Relaxed structures from a DFT study of these cases:
- dichlorobis(cyclopentadienyl)hafnium adsorbed on a full inhibitor layer of bis(dimethylamino)dimethylsilane (bound by SiMe2(NMe2)2 → SiC6H17N2* + ½ H2; 1.9 per nm²) on bare Ru(0001)
- the reaction HfCp2Cl2 → Hf(C5H5)2Cl* + Cl* (HfCp2Cl2 = dichlorobis(cyclopentadienyl)hafnium) at a full inhibitor layer of bis(dimethylamino)dimethylsilane (bound by SiMe2(NMe2)2 → SiC6H17N2* + ½ H2; 1.9 per nm²) on bare Ru(0001)
- the reaction HfCp2Cl2 → C10H9Cl2Hf* + H* (by C-H scission; HfCp2Cl2 = dichlorobis(cyclopentadienyl)hafnium) at a full inhibitor layer of bis(dimethylamino)dimethylsilane (bound by SiMe2(NMe2)2 → SiC6H17N2* + ½ H2; 1.9 per nm²) on bare Ru(0001)
- the reaction [C6H17N2Si]* + HfCp2Cl2 → Cl* + [C6H17N2Si]Hf(C5H5)2Cl* (HfCp2Cl2 = dichlorobis(cyclopentadienyl)hafnium) at a full inhibitor layer of bis(dimethylamino)dimethylsilane (bound by SiMe2(NMe2)2 → SiC6H17N2* + ½ H2; 1.9 per nm²) on bare Ru(0001)
- dichlorobis(cyclopentadienyl)hafnium adsorbed on a full inhibitor layer of bis(dimethylamino)dimethylsilane (bound by SiMe2(NMe2)2 → SiC6H17N2* + ½ H2; 1.9 per nm²), less one molecule per cell, on bare Ru(0001)
- the reaction HfCp2Cl2 → Hf(C5H5)2Cl* + Cl* (HfCp2Cl2 = dichlorobis(cyclopentadienyl)hafnium) at a full inhibitor layer of bis(dimethylamino)dimethylsilane (bound by SiMe2(NMe2)2 → SiC6H17N2* + ½ H2; 1.9 per nm²), less one molecule per cell, on bare Ru(0001)

They can include metastable forms and reference structures, such as a clean host or a free molecule. Learned potentials proposed many of the starting structures, and made any amorphous part.

A slab (C28Cl2H61HfN6Ru100Si3), relaxed in r2SCAN+rVV10 with the first 50 atoms held:
201
Lattice="13.485 0 0 -6.7425 11.6784 0 0 0 30" pbc="T T F"
Ru 0 1.557 6
Ru 2.697 1.557 6
Ru 5.394 1.557 6
Ru 8.091 1.557 6
Ru 10.788 1.557 6
Ru -1.349 3.893 6
Ru 1.348 3.893 6
Ru 4.045 3.893 6
Ru 6.742 3.893 6
Ru 9.439 3.893 6
Ru -2.697 6.229 6
Ru 0 6.229 6
Ru 2.697 6.229 6
Ru 5.394 6.229 6
Ru 8.091 6.229 6
Ru -4.046 8.564 6
Ru -1.349 8.564 6
Ru 1.348 8.564 6
Ru 4.045 8.564 6
Ru 6.742 8.564 6
Ru -5.394 10.9 6
Ru -2.697 10.9 6
Ru 0 10.9 6
Ru 2.697 10.9 6
Ru 5.394 10.9 6
Ru 1.348 0.779 8.126
Ru 4.045 0.779 8.126
Ru 6.742 0.779 8.126
Ru 9.439 0.779 8.126
Ru 12.136 0.779 8.126
Ru 0 3.114 8.126
Ru 2.697 3.114 8.126
Ru 5.394 3.114 8.126
Ru 8.091 3.114 8.126
Ru 10.788 3.114 8.126
Ru -1.349 5.45 8.126
Ru 1.348 5.45 8.126
Ru 4.045 5.45 8.126
Ru 6.742 5.45 8.126
Ru 9.439 5.45 8.126
Ru -2.697 7.786 8.126
Ru 0 7.786 8.126
Ru 2.697 7.786 8.126
Ru 5.394 7.786 8.126
Ru 8.091 7.786 8.126
Ru -4.046 10.121 8.126
Ru -1.349 10.121 8.126
Ru 1.348 10.121 8.126
Ru 4.045 10.121 8.126
Ru 6.742 10.121 8.126
Ru 8.088 1.548 10.219
Ru 2.69 1.557 10.248
Ru 4.062 3.885 10.237
Ru 9.45 3.897 10.248
Ru -2.696 6.231 10.242
Ru -0.004 6.231 10.249
Ru 2.7 6.234 10.237
Ru 5.408 6.232 10.222
Ru -1.344 8.564 10.248
Ru 1.348 8.569 10.244
Ru -5.395 10.902 10.242
Ru 5.392 10.907 10.247
Ru -0.003 1.575 10.267
Ru 5.397 1.555 10.253
Ru 10.804 1.567 10.253
Ru -1.339 3.884 10.25
Ru 1.337 3.887 10.258
Ru 6.734 3.9 10.276
Ru 8.077 6.233 10.28
Ru -4.063 8.548 10.258
Ru 4.04 8.576 10.258
Ru 6.746 8.558 10.257
Ru -2.688 10.902 10.253
Ru 0.019 10.88 10.266
Ru 2.69 10.888 10.268
Ru 12.164 0.747 12.347
Ru 1.375 0.787 12.274
Ru 4.05 0.767 12.273
Ru 6.743 0.758 12.267
Ru 9.439 0.779 12.267
Ru 2.708 3.125 12.298
Ru 8.094 3.112 12.267
Ru 10.747 3.084 12.325
Ru 3.998 5.42 12.255
Ru 9.446 5.432 12.288
Ru -1.356 5.464 12.282
Ru 1.342 5.494 12.266
Ru -2.69 7.76 12.333
Ru 0.01 7.778 12.282
Ru 2.672 7.811 12.277
Ru 5.39 7.8 12.302
Ru -4.013 10.133 12.308
Ru -1.325 10.136 12.289
Ru 4.05 10.106 12.291
Ru 6.736 10.114 12.258
Ru 5.41 3.032 12.374
Ru -0.012 3.149 12.41
Ru 6.684 5.476 12.42
Ru 8.118 7.839 12.425
Ru 1.37 10.102 12.483
H 8.134 4.688 13.31
C 3.273 4.69 14.119
C -4.238 8.488 14.107
H 2.806 3.66 14.211
H 4.451 7.028 14.264
C 10.249 2.645 14.374
H -1.865 4.873 14.405
H 6.095 7.807 14.398
H 0.957 0.868 14.451
H 9.563 1.788 14.528
N 12.335 0.614 14.572
H 2.544 5.354 14.599
C -3.864 9.843 14.58
H 4.885 10.299 14.602
H -4.495 10.718 14.629
H 4.788 0.847 14.747
N 5.426 2.842 14.681
H 7.523 3.116 14.718
N 6.074 5.703 14.67
H -3.209 6.573 14.732
C -3.174 7.654 14.68
C 1.174 10.52 14.654
H 0.102 10.764 14.729
H 7.102 10.864 14.659
N -0.378 3.413 14.819
H 9.754 3.502 14.844
H -0.234 5.519 14.769
C 5.416 7.023 14.795
H 1.688 11.475 14.841
H 6.982 1.454 14.91
H 0.608 7.438 14.894
C 0.21 0.227 14.956
H 3.478 2.004 14.963
C -0.965 4.752 15.033
H 3.658 11.515 15.007
Si 4.834 4.474 15.071
C 4.703 11.249 15.129
C 4.517 1.803 15.216
Si 11.824 2.214 15.171
C 6.764 2.491 15.183
H 2.323 7.327 15.157
C -2.568 9.798 15.215
H 7.886 6.554 15.257
C -2.162 8.467 15.289
H 7.812 4.81 15.513
H 1.374 2.446 15.56
H 1.386 4.209 15.638
C 7.241 5.731 15.57
H -2.03 10.639 15.617
C 1.382 7.59 15.653
H -1.241 8.13 15.735
C 0.766 3.325 15.754
H 5.232 7.302 15.836
H 0.373 0.283 16.042
H -1.264 4.906 16.084
Si 1.46 9.394 16.114
H 4.928 11.084 16.182
H 4.619 1.709 16.305
H 6.819 2.58 16.279
H 1.221 6.894 16.482
H 6.917 5.901 16.6
H -0.298 11.642 16.642
Cl 6.982 9.062 16.672
H 0.426 3.295 16.796
Hf -4.131 8.813 16.781
C 4.577 4.544 16.932
C 11.693 2.125 17.048
H 9.811 5.701 17.038
N 2.975 9.579 16.981
H 3.447 7.538 17.105
H 3.702 3.949 17.208
H 10.744 1.666 17.325
H 4.395 5.565 17.277
N 0.194 9.712 17.303
H 2.665 11.639 17.255
H 12.49 1.555 17.533
H -1.788 3.129 17.483
H 5.429 4.155 17.498
C -0.266 11.065 17.567
C -3.711 6.541 17.716
C 3.58 8.456 17.675
Cl -3.951 11.062 17.68
H -1.591 7.247 17.771
H 4.655 8.62 17.809
C 3.095 10.782 17.782
H 4.146 11.011 17.995
H -1.274 11.061 17.996
C -2.611 7.355 18.102
H 7.632 6.618 18.328
H 0.389 11.606 18.27
C 8.633 7.008 18.406
H 0.658 7.952 18.369
C 0.35 8.983 18.552
H 3.146 8.293 18.676
H 2.588 10.701 18.756
C -3.092 8.327 19.006
H -0.589 8.956 19.108
C -4.476 8.12 19.185
H 1.095 9.435 19.224
H -2.524 9.127 19.452
H 8.347 8.736 19.774

A slab (C18H51N6Ru100Si3), relaxed in r2SCAN+rVV10 with the first 50 atoms held:
178
Lattice="13.485 0 0 -6.7425 11.6784 0 0 0 25" pbc="T T F"
Ru 0 1.557 6
Ru 2.697 1.557 6
Ru 5.394 1.557 6
Ru 8.091 1.557 6
Ru 10.788 1.557 6
Ru -1.349 3.893 6
Ru 1.348 3.893 6
Ru 4.045 3.893 6
Ru 6.742 3.893 6
Ru 9.439 3.893 6
Ru -2.697 6.229 6
Ru 0 6.229 6
Ru 2.697 6.229 6
Ru 5.394 6.229 6
Ru 8.091 6.229 6
Ru -4.046 8.564 6
Ru -1.349 8.564 6
Ru 1.348 8.564 6
Ru 4.045 8.564 6
Ru 6.742 8.564 6
Ru -5.394 10.9 6
Ru -2.697 10.9 6
Ru 0 10.9 6
Ru 2.697 10.9 6
Ru 5.394 10.9 6
Ru 1.348 0.779 8.126
Ru 4.045 0.779 8.126
Ru 6.742 0.779 8.126
Ru 9.439 0.779 8.126
Ru 12.136 0.779 8.126
Ru 0 3.114 8.126
Ru 2.697 3.114 8.126
Ru 5.394 3.114 8.126
Ru 8.091 3.114 8.126
Ru 10.788 3.114 8.126
Ru -1.349 5.45 8.126
Ru 1.348 5.45 8.126
Ru 4.045 5.45 8.126
Ru 6.742 5.45 8.126
Ru 9.439 5.45 8.126
Ru -2.697 7.786 8.126
Ru 0 7.786 8.126
Ru 2.697 7.786 8.126
Ru 5.394 7.786 8.126
Ru 8.091 7.786 8.126
Ru -4.046 10.121 8.126
Ru -1.349 10.121 8.126
Ru 1.348 10.121 8.126
Ru 4.045 10.121 8.126
Ru 6.742 10.121 8.126
Ru 8.083 1.571 10.237
Ru 9.444 3.892 10.25
Ru 0 6.226 10.248
Ru 5.399 6.22 10.243
Ru 8.09 6.227 10.249
Ru -4.043 8.571 10.245
Ru -1.345 8.571 10.242
Ru 1.347 8.562 10.227
Ru 4.042 8.575 10.242
Ru 6.747 8.57 10.24
Ru -5.392 10.905 10.236
Ru 2.695 10.888 10.249
Ru -0.01 1.566 10.276
Ru 2.696 1.554 10.258
Ru 5.387 1.571 10.265
Ru 10.806 1.561 10.274
Ru -1.342 3.884 10.254
Ru 1.345 3.884 10.263
Ru 4.057 3.891 10.259
Ru 6.733 3.902 10.282
Ru -2.701 6.228 10.254
Ru 2.705 6.218 10.252
Ru -2.681 10.903 10.264
Ru -0.008 10.886 10.252
Ru 5.394 10.909 10.25
Ru 1.393 0.776 12.287
Ru 4.023 0.776 12.289
Ru 6.747 0.761 12.293
Ru 9.439 0.756 12.263
Ru 2.684 3.099 12.288
Ru 8.092 3.134 12.28
Ru 10.736 3.104 12.347
Ru -1.358 5.476 12.288
Ru 1.344 5.485 12.275
Ru 4.016 5.5 12.329
Ru 9.447 5.47 12.28
Ru -2.718 7.782 12.285
Ru 0.02 7.764 12.267
Ru 2.669 7.804 12.283
Ru 5.392 7.834 12.255
Ru 8.128 7.824 12.278
Ru -4.063 10.136 12.287
Ru 4.062 10.084 12.291
Ru 6.763 10.096 12.272
Ru 1.343 10.15 12.338
Ru 12.157 0.731 12.386
Ru 5.391 3.129 12.408
Ru 0.008 3.152 12.417
Ru 6.77 5.511 12.378
Ru -1.366 10.064 12.396
C 1.049 11.366 14.085
H 6.933 0.45 14.165
H -1.704 5.012 14.427
C 3.831 5.894 14.435
H 8.666 0.227 14.48
C 10.339 2.829 14.453
H 0.962 0.653 14.597
H 3.199 3.344 14.596
N 12.319 0.59 14.68
H 9.515 2.142 14.687
N 6.794 5.823 14.655
H 3.865 6.963 14.685
H 5.888 7.764 14.674
H 7.659 7.753 14.681
H -2.689 8.173 14.686
H 3.864 1.74 14.85
N 5.286 3.298 14.753
N -0.308 3.424 14.776
H -0.022 5.509 14.79
H 8.882 5.814 14.836
H -0.996 7.663 14.814
H 1.303 7.85 14.84
N -1.307 9.761 14.839
H 4.688 10.354 14.768
H 7.005 10.728 14.815
H 10.08 3.784 14.918
H 2.888 5.524 14.853
H -3.295 10.435 14.933
H 7.251 2.54 14.968
H 8.133 4.222 14.953
C -0.809 4.791 15.038
H 4.663 0.018 15.115
H 10.327 0.011 15.143
C 0.158 0.104 15.103
C 3.962 2.786 15.143
C 6.766 7.242 15.071
Si 11.891 2.253 15.197
Si 5.265 5.047 15.17
C 8.021 5.26 15.239
C -1.723 8.39 15.174
H 1.574 4.114 15.346
Si 0.39 10.154 15.324
C 4.6 11.326 15.274
H 1.408 2.358 15.413
C -2.324 10.673 15.385
C 6.3 2.527 15.5
H 5.983 1.49 15.586
C 0.901 3.297 15.604
C 1.357 8.589 15.644
H 2.411 8.876 15.736
H -1.089 4.93 16.094
H 0.289 0.186 16.193
H 3.777 2.878 16.225
H 6.773 7.326 16.168
H 8.024 5.351 16.335
H -1.865 8.26 16.259
H 4.794 11.19 16.347
H 8.333 0.908 16.427
H 6.442 2.911 16.517
H -2.402 10.595 16.478
H 1.053 8.122 16.587
H 0.665 3.377 16.674
N 0.297 10.985 16.865
C 11.806 2.19 17.084
C 5.233 5.168 17.058
C 7.984 0.324 17.278
H 5.044 6.209 17.331
H 10.879 1.697 17.387
H -1.706 3.198 17.505
H 4.402 4.589 17.469
H -0.852 1.659 17.562
H 6.141 4.852 17.576
H -0.854 9.439 17.713
H 2.125 11.576 17.783
H 7.514 1.02 17.985
C -0.196 10.254 18.016
H 0.62 9.816 18.614
H -0.772 10.913 18.68

A slab (C28Cl2H61HfN6Ru100Si3), relaxed in r2SCAN+rVV10 with the first 50 atoms held:
201
Lattice="13.485 0 0 -6.7425 11.6784 0 0 0 30" pbc="T T F"
Ru 0 1.557 6
Ru 2.697 1.557 6
Ru 5.394 1.557 6
Ru 8.091 1.557 6
Ru 10.788 1.557 6
Ru -1.349 3.893 6
Ru 1.348 3.893 6
Ru 4.045 3.893 6
Ru 6.742 3.893 6
Ru 9.439 3.893 6
Ru -2.697 6.229 6
Ru 0 6.229 6
Ru 2.697 6.229 6
Ru 5.394 6.229 6
Ru 8.091 6.229 6
Ru -4.046 8.564 6
Ru -1.349 8.564 6
Ru 1.348 8.564 6
Ru 4.045 8.564 6
Ru 6.742 8.564 6
Ru -5.394 10.9 6
Ru -2.697 10.9 6
Ru 0 10.9 6
Ru 2.697 10.9 6
Ru 5.394 10.9 6
Ru 1.348 0.779 8.126
Ru 4.045 0.779 8.126
Ru 6.742 0.779 8.126
Ru 9.439 0.779 8.126
Ru 12.136 0.779 8.126
Ru 0 3.114 8.126
Ru 2.697 3.114 8.126
Ru 5.394 3.114 8.126
Ru 8.091 3.114 8.126
Ru 10.788 3.114 8.126
Ru -1.349 5.45 8.126
Ru 1.348 5.45 8.126
Ru 4.045 5.45 8.126
Ru 6.742 5.45 8.126
Ru 9.439 5.45 8.126
Ru -2.697 7.786 8.126
Ru 0 7.786 8.126
Ru 2.697 7.786 8.126
Ru 5.394 7.786 8.126
Ru 8.091 7.786 8.126
Ru -4.046 10.121 8.126
Ru -1.349 10.121 8.126
Ru 1.348 10.121 8.126
Ru 4.045 10.121 8.126
Ru 6.742 10.121 8.126
Ru 5.392 1.563 10.247
Ru 8.093 1.566 10.249
Ru 10.79 1.563 10.246
Ru 9.448 3.881 10.25
Ru -2.697 6.224 10.25
Ru 2.7 6.227 10.245
Ru 6.737 8.571 10.249
Ru -5.395 10.899 10.225
Ru -0.006 10.887 10.248
Ru 2.701 10.902 10.25
Ru -0.004 1.563 10.25
Ru 2.694 1.564 10.255
Ru -1.355 3.886 10.258
Ru 1.35 3.896 10.25
Ru 4.058 3.898 10.255
Ru 6.737 3.896 10.276
Ru -0.002 6.24 10.273
Ru 5.395 6.221 10.254
Ru 8.085 6.222 10.256
Ru -4.042 8.564 10.255
Ru -1.341 8.56 10.255
Ru 1.336 8.561 10.257
Ru 4.044 8.565 10.25
Ru -2.69 10.894 10.258
Ru 5.396 10.895 10.254
Ru 1.347 0.786 12.313
Ru 4.054 0.785 12.261
Ru 6.776 0.772 12.276
Ru 9.42 0.767 12.291
Ru 12.112 0.782 12.29
Ru 0.025 3.131 12.291
Ru 2.663 3.114 12.278
Ru 8.108 3.095 12.283
Ru -1.348 5.439 12.285
Ru 1.341 5.444 12.279
Ru 9.441 5.465 12.279
Ru -2.721 7.761 12.295
Ru 2.698 7.811 12.283
Ru 5.371 7.83 12.282
Ru 8.113 7.772 12.264
Ru -4.065 10.126 12.294
Ru -1.347 10.135 12.343
Ru 4.034 10.113 12.295
Ru 6.745 10.13 12.325
Ru 1.393 10.16 12.286
Ru 5.399 3.087 12.39
Ru 10.815 3.11 12.425
Ru 4.001 5.475 12.351
Ru 6.756 5.473 12.375
Ru -0.008 7.781 12.404
Cl -5.268 10.92 14.318
H 12.017 1.225 14.487
C 3.766 5.58 14.499
H -3.102 7.342 14.498
C -1.272 10.42 14.473
C 10.704 3.377 14.601
N 6.696 5.678 14.637
H 5.627 7.536 14.567
H 3.977 1.385 14.736
H 3.157 2.951 14.704
N 5.288 3.044 14.681
H 9.631 3.151 14.698
H 10.754 4.475 14.718
H 7.4 7.67 14.679
N 0.015 7.778 14.711
H 2.13 7.769 14.699
H -0.341 10.959 14.684
H 0.252 2.729 14.831
H 2.848 5.096 14.846
H 0.711 5.787 14.794
H 8.78 5.817 14.831
H -2.107 11.037 14.829
H 9.557 0.983 14.88
H 7.34 2.548 14.882
H -1.044 5.949 14.868
H 3.733 6.613 14.858
H 1.407 9.364 14.937
H 6.232 1.201 15
C 6.527 7.093 15.017
H 5.002 11.225 14.957
C 4.019 2.414 15.113
H 8.136 4.206 15.121
Si 5.24 4.772 15.175
C -0.104 6.395 15.202
C 1.307 8.303 15.188
C 12.029 0.521 15.347
C 6.373 2.246 15.28
C 7.95 5.26 15.281
C -2.887 7.901 15.426
Si -1.291 8.849 15.395
H -3.708 8.61 15.565
H 13.041 0.49 15.741
H 3.888 9.577 15.692
C 0.564 2.993 15.848
H 1.229 3.862 15.766
C 9.683 0.706 15.938
H 6.535 9.855 16.013
H 2.708 11.321 16.014
H 6.452 7.195 16.107
H 1.15 2.154 16.249
H 3.938 2.381 16.209
H -2.921 7.167 16.236
Si 11.308 2.876 16.272
H -0.052 6.353 16.299
H 1.403 8.168 16.277
N 11.074 0.993 16.404
H 6.367 2.32 16.379
H 7.927 5.473 16.358
H 8.959 1.261 16.537
C 4.43 9.433 16.619
N -0.576 3.318 16.684
C 5.832 9.556 16.776
H -0.246 11.121 16.763
C 5.295 4.783 17.064
N -0.912 9.159 17.078
H 10.272 4.823 17.244
H 9.125 3.507 17.29
H 5.222 5.814 17.423
C 10.17 3.759 17.481
H 4.427 4.252 17.464
H 6.189 4.341 17.511
C -0.173 10.323 17.501
H 0.901 10.106 17.653
H 0.517 4.735 17.77
H -1.538 7.293 17.824
C 3.887 9.017 17.857
C -0.167 3.895 17.951
C -0.951 8.161 18.123
H 2.844 8.829 18.064
C 6.158 9.185 18.102
Hf 4.847 11.312 18.248
Cl 0.354 0.477 18.41
H 0.058 7.798 18.395
H 10.361 3.643 18.545
H -1.021 4.284 18.504
H 7.148 9.187 18.531
H -0.566 10.705 18.454
H 9.236 1.731 18.628
H 0.362 3.17 18.583
C 4.961 8.853 18.769
H -1.401 8.571 19.038
C 9.844 1.113 19.264
H 1.904 10.921 19.39
H 11.625 2.391 19.7
C 2.79 11.473 19.663
C 11.083 1.47 19.844
H 4.882 8.516 19.79
C 3.827 11.024 20.516
C 11.531 0.372 20.621
H 3.864 10.069 21.013
H 12.456 0.327 21.174

A slab (C28Cl2H61HfN6Ru100Si3), relaxed in r2SCAN+rVV10 with the first 50 atoms held:
201
Lattice="13.485 0 0 -6.7425 11.6784 0 0 0 30" pbc="T T F"
Ru 0 1.557 6
Ru 2.697 1.557 6
Ru 5.394 1.557 6
Ru 8.091 1.557 6
Ru 10.788 1.557 6
Ru -1.349 3.893 6
Ru 1.348 3.893 6
Ru 4.045 3.893 6
Ru 6.742 3.893 6
Ru 9.439 3.893 6
Ru -2.697 6.229 6
Ru 0 6.229 6
Ru 2.697 6.229 6
Ru 5.394 6.229 6
Ru 8.091 6.229 6
Ru -4.046 8.564 6
Ru -1.349 8.564 6
Ru 1.348 8.564 6
Ru 4.045 8.564 6
Ru 6.742 8.564 6
Ru -5.394 10.9 6
Ru -2.697 10.9 6
Ru 0 10.9 6
Ru 2.697 10.9 6
Ru 5.394 10.9 6
Ru 1.348 0.779 8.126
Ru 4.045 0.779 8.126
Ru 6.742 0.779 8.126
Ru 9.439 0.779 8.126
Ru 12.136 0.779 8.126
Ru 0 3.114 8.126
Ru 2.697 3.114 8.126
Ru 5.394 3.114 8.126
Ru 8.091 3.114 8.126
Ru 10.788 3.114 8.126
Ru -1.349 5.45 8.126
Ru 1.348 5.45 8.126
Ru 4.045 5.45 8.126
Ru 6.742 5.45 8.126
Ru 9.439 5.45 8.126
Ru -2.697 7.786 8.126
Ru 0 7.786 8.126
Ru 2.697 7.786 8.126
Ru 5.394 7.786 8.126
Ru 8.091 7.786 8.126
Ru -4.046 10.121 8.126
Ru -1.349 10.121 8.126
Ru 1.348 10.121 8.126
Ru 4.045 10.121 8.126
Ru 6.742 10.121 8.126
Ru 5.395 1.563 10.249
Ru -1.366 3.883 10.239
Ru 9.434 3.881 10.239
Ru 2.695 6.225 10.248
Ru 8.085 6.224 10.249
Ru 4.043 8.565 10.246
Ru 6.741 8.569 10.245
Ru -5.394 10.9 10.226
Ru -0.004 10.887 10.249
Ru 2.702 10.902 10.248
Ru 0.005 1.557 10.258
Ru 2.694 1.565 10.255
Ru 8.09 1.566 10.25
Ru 10.79 1.566 10.251
Ru 1.355 3.894 10.252
Ru 4.058 3.893 10.258
Ru 6.738 3.898 10.275
Ru -2.696 6.222 10.261
Ru -0.01 6.235 10.284
Ru 5.395 6.222 10.25
Ru -4.039 8.561 10.253
Ru -1.338 8.56 10.257
Ru 1.337 8.559 10.257
Ru -2.685 10.892 10.258
Ru 5.394 10.891 10.251
Ru 12.11 0.749 12.28
Ru 1.363 0.773 12.312
Ru 4.055 0.787 12.263
Ru 6.781 0.77 12.275
Ru 9.43 0.777 12.296
Ru -0.002 3.128 12.312
Ru 2.674 3.103 12.28
Ru 8.142 3.098 12.288
Ru -1.374 5.428 12.306
Ru 1.355 5.463 12.283
Ru 4.003 5.465 12.341
Ru 9.431 5.458 12.28
Ru -2.719 7.764 12.296
Ru 2.702 7.801 12.279
Ru 5.369 7.828 12.274
Ru 8.121 7.765 12.259
Ru -4.065 10.121 12.286
Ru -1.349 10.14 12.348
Ru 4.035 10.116 12.294
Ru 6.745 10.121 12.32
Ru 1.391 10.155 12.282
Ru 5.407 3.089 12.384
Ru 10.806 3.104 12.419
Ru 6.748 5.487 12.376
Ru 0.01 7.793 12.414
H -0.347 3.358 14.166
C -1.489 3.545 14.195
H -1.535 4.66 14.346
Cl -5.263 10.862 14.325
H 12.508 1.218 14.414
C 3.717 5.492 14.479
H -2.833 7.111 14.509
C -1.355 10.472 14.479
N 6.649 5.748 14.636
H 5.452 7.527 14.57
H 9.837 1.727 14.726
N 5.39 3.052 14.677
H 7.211 7.787 14.671
N 0.132 7.946 14.742
H 2.243 8.162 14.709
H 1.352 9.69 14.726
H -0.501 11.109 14.728
H 4.216 1.302 14.774
H 7.484 2.749 14.825
H 3.281 2.797 14.785
H 2.844 4.902 14.772
H -2.268 10.985 14.803
H 8.272 4.431 14.933
H 0.952 5.997 14.856
H 8.682 6.13 14.945
H 3.56 6.501 14.873
H 6.513 1.301 14.956
C 6.385 7.153 15.018
H 5.272 11.33 15.036
C 1.359 8.665 15.122
C 4.193 2.326 15.157
C 6.558 2.355 15.242
Si 5.234 4.774 15.164
H -3.668 8.533 15.155
H 9.825 0.076 15.319
C 12.337 0.641 15.346
C 7.93 5.405 15.269
H -0.754 6.114 15.302
C -2.82 7.862 15.319
H 1.018 2.537 15.375
C 0.208 6.617 15.37
Si -1.279 8.896 15.386
C 9.966 1.111 15.633
H 3.869 9.878 15.768
H -0.191 0.581 15.863
Si -1.695 3.111 16.02
H 6.306 7.259 16.109
N 11.326 1.3 16.227
H 1.73 3.914 16.221
H 1.458 8.701 16.217
H 4.166 2.282 16.256
H 6.572 2.421 16.342
C 1.081 3.037 16.344
H -2.964 5.154 16.317
H -3.002 7.324 16.253
H 6.502 9.938 16.308
H 9.191 1.376 16.352
H 7.856 5.439 16.365
H 0.496 6.702 16.428
H 9.464 3.772 16.49
C 4.318 9.765 16.746
N -0.223 3.451 16.835
C 10.445 4.158 16.76
H -0.335 11.145 16.837
H 1.568 2.35 17.047
C 5.71 9.768 17.022
C 5.258 4.789 17.055
N -1.005 9.176 17.091
H 4.375 4.265 17.433
H 5.185 5.818 17.417
H 6.136 4.337 17.523
C -0.448 10.394 17.619
H -1.547 7.245 17.727
H 10.484 4.267 17.842
H 0.644 4.986 17.965
C 3.636 9.508 17.958
H 9.353 2.456 18.144
C -0.088 4.176 18.082
C -1.146 8.177 18.125
H 2.567 9.434 18.083
H 0.543 10.218 18.07
Hf 11.469 0.055 18.244
H -1.028 4.633 18.387
C 5.884 9.492 18.397
H -1.086 10.819 18.408
H -0.177 7.938 18.597
Cl 0.259 0.703 18.708
H 8.352 0.099 18.877
C 9.775 1.807 18.89
H 0.27 3.524 18.891
H -1.819 8.521 18.925
H 6.828 9.449 18.915
C 4.609 9.336 18.977
C 9.244 0.558 19.275
C 10.938 2.052 19.649
H 11.596 2.901 19.561
H 4.414 9.105 20.012
C 10.068 0.04 20.304
C 11.121 0.953 20.528
H 3.163 10.795 20.835
H 11.932 0.835 21.23
